Relaxed structures: P63/mmc Zr(10-11) on Pnnm FeSe2(001)

3 cells of Zr(10-11) on 2 of FeSe2(001), with [01-1-1] along [110]; the film is strained by −1.7% and −1.9% in the plane and +2.0% along its normal. The learned potential PET-MAD placed the film on the substrate, for up to three pairs of terminations. DFT then relaxed up to 6 Å on each side of the interface, with the rest of the substrate held and the rest of the film rigid, and the same atoms of each slab alone.

The interface (Fe26Se52Zr30), relaxed in r2SCAN+rVV10:
108
Lattice="4.7704 5.745 0 -4.7704 5.745 0 0 0 48" pbc="T T F"
Se 0.958 2.055 7.187
Se -0.958 3.684 7.18
Se 0.958 7.8 7.187
Se -0.958 9.429 7.18
Fe 0 5.743 7.475
Fe 0 11.488 7.475
Fe -2.384 2.871 8.969
Se -3.377 4.964 9.033
Se 1.393 4.964 9.033
Se -1.391 6.523 9.036
Se 3.379 6.523 9.036
Fe -2.384 8.616 8.969
Se 1.018 2.126 10.766
Se -1.019 3.62 10.766
Fe -4.767 5.744 10.782
Fe 0.003 5.744 10.782
Se 1.018 7.871 10.766
Se -1.019 9.364 10.766
Fe -2.385 2.873 12.559
Fe 2.385 2.873 12.559
Se -3.403 4.995 12.559
Se 1.367 4.995 12.559
Se -1.367 6.495 12.559
Se 3.403 6.495 12.559
Fe 0 0 14.345
Se 1.018 2.122 14.345
Se -1.018 3.623 14.345
Fe 0 5.745 14.345
Se 1.018 7.867 14.345
Se -1.018 9.368 14.345
Fe -2.385 2.873 16.131
Fe 2.385 2.873 16.131
Se -3.403 4.995 16.131
Se 1.367 4.995 16.131
Se -1.367 6.495 16.131
Se 3.403 6.495 16.131
Fe 0 0 17.916
Se 1.018 2.122 17.916
Se -1.018 3.623 17.916
Fe 0 5.745 17.916
Se 1.018 7.867 17.916
Se -1.018 9.368 17.916
Fe -2.385 2.873 19.702
Fe 2.385 2.873 19.702
Se -3.403 4.995 19.702
Se 1.367 4.995 19.702
Se -1.367 6.495 19.702
Se 3.403 6.495 19.702
Fe 0 0 21.488
Se 1.018 2.122 21.488
Se -1.018 3.623 21.488
Fe 0 5.745 21.488
Se 1.018 7.867 21.488
Se -1.018 9.368 21.488
Fe -2.385 2.873 23.274
Fe 2.385 2.873 23.274
Se -3.403 4.995 23.274
Se 1.367 4.995 23.274
Se -1.367 6.495 23.274
Se 3.403 6.495 23.274
Se 1.022 7.846 25.021
Fe -0.001 0.009 25.062
Se 1.028 2.123 25.071
Se -1.019 3.629 25.053
Fe 0.011 5.738 25.067
Se -1.027 9.375 25.07
Se 1.373 4.908 26.845
Se -3.433 4.968 26.769
Se -1.392 6.519 26.791
Fe -2.373 8.624 26.829
Fe 2.342 8.595 26.759
Se 3.46 6.565 26.856
Fe -0.083 5.646 28.537
Fe -4.633 5.828 28.524
Se 0.987 7.666 28.469
Se -1.408 3.771 28.682
Se 1.248 2.071 28.996
Se -1.153 9.824 29.021
Zr -1.837 6.029 30.154
Zr 1.599 5.989 30.444
Zr 1.177 9.13 30.627
Zr -0.051 0.324 30.969
Zr -0.315 3.433 30.978
Zr -2.064 8.897 31.271
Zr -0.266 7.259 32.968
Zr 2.761 7.379 32.997
Zr 1.105 1.632 33.331
Zr -2.13 4.688 33.258
Zr 1.119 4.689 33.5
Zr -0.421 10.31 33.541
Zr -0.434 2.891 35.592
Zr -2.024 8.636 35.592
Zr 1.156 8.636 35.592
Zr -3.61 5.959 35.967
Zr -0.43 5.959 35.967
Zr 2.75 5.959 35.967
Zr -2.023 4.162 38.068
Zr 1.157 4.162 38.068
Zr -0.433 9.906 38.068
Zr -0.421 1.488 38.54
Zr -2.011 7.233 38.54
Zr 1.169 7.233 38.54
Zr -3.614 5.316 40.498
Zr -0.434 5.316 40.498
Zr 2.746 5.316 40.498
Zr -2.014 2.715 40.841
Zr 1.166 2.715 40.841
Zr -0.424 8.46 40.841

The strained slab of P63/mmc Zr(10-11) alone (Zr30), relaxed in r2SCAN+rVV10:
30
Lattice="4.7704 5.745 0 -4.7704 5.745 0 0 0 24" pbc="T T F"
Zr -2.002 6.118 6.919
Zr 1.178 6.118 6.919
Zr 4.358 6.118 6.919
Zr -0.404 3.504 7.305
Zr 2.776 3.504 7.305
Zr 1.186 9.249 7.305
Zr 1.18 1.599 9.283
Zr -0.41 7.344 9.283
Zr 2.77 7.344 9.283
Zr -1.992 4.678 9.729
Zr 1.188 4.678 9.729
Zr -0.402 10.423 9.729
Zr -0.405 2.917 11.816
Zr -1.995 8.662 11.816
Zr 1.185 8.662 11.816
Zr -3.581 5.985 12.192
Zr -0.401 5.985 12.192
Zr 2.78 5.985 12.192
Zr -1.994 4.187 14.292
Zr 1.186 4.187 14.292
Zr -0.404 9.932 14.292
Zr -0.392 1.514 14.764
Zr -1.982 7.259 14.764
Zr 1.198 7.259 14.764
Zr -3.585 5.342 16.723
Zr -0.405 5.342 16.723
Zr 2.775 5.342 16.723
Zr -1.985 2.741 17.065
Zr 1.196 2.741 17.065
Zr -0.395 8.486 17.065
